Relaxed structures from a DFT study of a stack of amorphous Al2O3 between Mo(110) electrodes

They can include metastable forms and reference structures, such as a clean host or a free molecule. Learned potentials proposed many of the starting structures, and made any amorphous part.

A periodic cell (Al66Mo80O99), relaxed in r2SCAN:
245
Lattice="10.3305 0 0 -0.961 10.8722 0 0.2817 -0.5914 27.2371" pbc="T T T"
Mo 1.258 0.727 0.027
Mo 8.741 4.19 0.029
Mo 3.194 8.197 0.008
Mo 5.467 10.555 0.049
Mo 8.941 1.415 0.062
Mo 3.641 2.807 0.072
Mo 6.103 4.958 0.098
Mo 0.824 6.144 0.052
Mo 8.548 6.853 0.059
Mo 7.027 8.638 2.13
Mo 7.777 0.492 2.195
Mo 5.103 1.173 2.187
Mo 2.486 1.815 2.16
Mo -0.134 2.501 2.198
Mo 7.523 3.167 2.207
Mo 4.886 3.883 2.174
Mo 2.262 4.527 2.182
Mo -0.351 5.168 2.189
Mo 7.3 5.935 2.208
Mo 4.63 6.593 2.203
Mo 1.998 7.224 2.179
Mo -0.632 7.918 2.199
Mo 4.378 9.325 2.155
Mo 1.767 9.963 2.15
Mo -0.86 10.642 2.201
Mo 3.924 0.132 4.4
Mo 1.3 0.771 4.43
Mo 8.971 1.468 4.433
Mo 6.329 2.168 4.411
Mo 3.681 2.835 4.422
Mo 1.055 3.483 4.392
Mo 8.737 4.193 4.421
Mo 6.087 4.875 4.423
Mo 3.45 5.543 4.411
Mo 0.812 6.222 4.401
Mo 8.484 6.922 4.378
Mo 5.833 7.613 4.414
Mo 3.201 8.287 4.415
Mo 0.58 8.941 4.42
Mo 8.244 9.637 4.431
Mo 5.607 10.317 4.403
Mo 5.154 1.118 6.636
Mo -0.133 2.499 6.647
Mo 2.262 4.559 6.639
Mo -0.365 5.183 6.572
Mo 7.272 5.881 6.615
Mo 4.66 6.618 6.619
Mo -0.615 7.927 6.63
Mo 7.032 8.645 6.631
Mo 4.389 9.301 6.646
Mo -0.87 10.655 6.638
Mo 7.784 0.474 6.67
Mo 2.497 1.825 6.675
Mo 7.569 3.194 6.657
Mo 4.908 3.849 6.689
Mo 2.003 7.243 6.652
Mo 1.767 9.95 6.672
Mo 8.531 6.858 8.635
Mo 3.374 5.463 8.744
Mo 5.791 7.572 8.745
Mo 3.903 0.1 8.822
Mo 9.16 1.462 8.804
Mo 3.735 2.772 8.82
Mo 0.525 8.986 8.79
Mo 1.364 0.722 8.909
Mo 6.278 2.103 8.929
Mo 0.975 3.627 8.871
Mo 8.796 4.235 8.852
Mo 5.988 4.938 8.882
Mo 0.697 6.281 8.931
Mo 3.2 8.143 8.854
Mo 5.652 10.389 8.921
Mo 8.252 9.613 8.964
O 7.194 3.706 9.981
O 2.71 4.044 10.231
O 9.808 3.057 10.28
O 1.324 7.686 10.417
O 4.37 7.761 10.75
O 3.979 -0.218 11.024
O 1.177 1.014 11.026
Al 8.296 7.736 11.038
Al 7.817 0.538 11.06
Al 4.979 1.406 11.148
Al 9.47 10.438 11.143
O 5.525 4.973 11.203
Al 4.44 9.52 11.176
Al 5.329 6.605 11.649
Al 6.932 3.985 11.741
O 3.459 1.981 11.906
O 7.984 2.203 11.905
Al 2.601 3.473 11.894
Al 2.539 0.361 11.986
O 8.536 4.726 12.149
O 6.941 7.253 12.062
Al 0.8 8.023 12.093
Al 9.579 3.215 12.174
O 0.489 9.734 12.169
O 9.069 -0.113 12.305
O 9.514 7.324 12.388
O 0.964 3.671 12.546
O 5.88 1.045 12.74
O 4.039 9.434 12.949
O 6.288 3.518 13.376
O 3.261 4.169 13.403
Al 8.968 5.897 13.376
O 4.882 6.912 13.362
O 1.845 7.607 13.524
Al 7.396 2.09 13.625
O 2.993 0.239 13.75
Al 4.8 0.189 13.84
Al 6.591 7.393 13.821
Al 3.591 8.017 13.841
O 9.039 2.899 14
Al 7.914 10.358 14.001
Al 1.582 4.335 14.197
Al 4.77 3.727 14.275
O 0.126 5.589 14.273
O 6.993 8.953 14.276
O 7.614 6.126 14.528
O 7.75 0.709 14.713
O 10.434 -0.293 14.91
Al 1.157 6.818 15.049
Al 1.89 -0.115 15.081
O 4.587 2.207 15.149
O 1.022 3.129 15.295
O 5.173 5.098 15.352
O 2.38 5.595 15.367
O 4.387 10.442 15.357
O 3.797 7.871 15.593
Al 9.56 3.276 15.693
O 1.665 9.349 15.875
Al 3.919 6.136 16.032
Al 6.928 -0.093 16.134
Al 6.82 5.347 16.144
O 7.897 3.84 16.249
O 2.069 1.147 16.288
Al 9.871 -0.028 16.609
Al 3.744 1.635 16.569
Al 3.515 9.46 16.638
O 0.439 7.092 16.661
O 7.459 9.899 16.709
O 9.753 1.746 16.891
O 6.715 6.889 17.042
Al 1.372 2.713 17.093
O 0.202 4.16 17.249
O 6.789 1.248 17.302
Al 0.845 8.674 17.386
O 4.244 0.284 17.552
Al 6.979 2.97 17.64
Al 6.717 8.521 17.636
O 5.197 9.533 17.552
O -0.28 10.024 17.597
O 3.148 2.912 17.694
O 5.999 4.404 17.699
O 4.016 6.205 17.735
Al 0.392 5.741 17.907
O 2.604 8.676 18.088
Al 5.711 0.325 18.638
Al 9.519 1.934 18.683
O 8.271 3.16 18.916
Al 5.299 5.549 18.86
O 1.727 6.2 18.992
Al 3.245 7.199 18.993
O 0.849 2.345 19.077
O 9.371 0.278 19.199
O 9.518 5.954 19.166
O 0.351 8.436 19.189
O 5.548 2.162 19.261
Al 3.969 2.959 19.269
O 7.342 8.564 19.312
Al -0.561 9.952 19.446
Al 2.194 9.658 19.641
Al 8.378 4.768 19.69
O 4.938 7.178 19.748
O 3.968 4.619 19.848
O 3.749 10.303 19.944
O 1.877 -0.059 20.041
O 6.922 0.29 20.051
O 6.708 5.29 20.068
Al 0.799 7.04 20.307
Al 7.392 10.139 20.374
Al 1.571 1.619 20.517
Al 6.442 7.622 20.631
O 2.35 8.167 20.59
O 3.238 2.135 20.691
Al 6.505 1.879 20.89
O 9.032 9.836 21.155
O 9.107 4.587 21.347
Al 3.223 5.039 21.421
Al 4.732 10.086 21.395
O 8.106 2.036 21.5
O 6.277 9.18 21.468
O 5.639 3.307 21.628
O -0.357 7.466 21.626
O 1.909 6.142 21.675
Al 6.171 4.994 21.922
O 0.567 2.046 21.966
O 7.278 6.628 21.976
Al 9.341 2.989 22.117
O 4.605 5.865 22.145
O 5.404 0.862 22.16
Al 8.987 6.157 22.155
Al 4.194 2.436 22.255
Al 2.633 7.726 22.364
O 3.896 8.97 22.504
O 2.935 3.746 22.583
Al -0.464 9.073 22.584
O 1.372 -0.279 23.431
O 1.217 8.31 23.493
O 8.392 8.879 23.647
Al 0.674 1.322 23.661
O 9.261 3.496 23.802
O 6.16 4.734 23.772
O 8.927 6.152 23.899
O 4.378 2.182 24.026
Al 4.775 5.987 23.959
O 5.844 7.419 24.029
O 5.751 10.239 23.99
Al 5.49 0.719 24.075
O 9.289 0.951 24.061
O 3.317 7.144 24.075
Al 7.591 7.323 24.147
Al 4.608 8.787 24.201
Al 7.482 10.283 24.246
Al 2.371 3.94 24.278
O 1.163 5.299 24.451
O 6.719 1.97 24.715
O 1.475 2.486 24.717
Al 1.506 9.818 24.71
O 3.308 10.255 24.698
Al 5.475 3.427 24.861
O 3.899 4.668 24.913
Al 9.741 4.878 24.908
Al 1.663 7.023 24.88
Al 8.463 2.358 24.973
O 7.751 7.433 25.949
O 4.926 8.473 26.031
O 7.514 10.153 26.004
Mo 4.157 -0.365 27.09
Mo 1.284 2.804 27.058
Mo 3.759 4.99 27.121
Mo 0.871 8.384 27.145
Mo 6.566 1.702 27.167
Mo 6.095 7.041 27.203
Mo 8.6 8.944 27.227
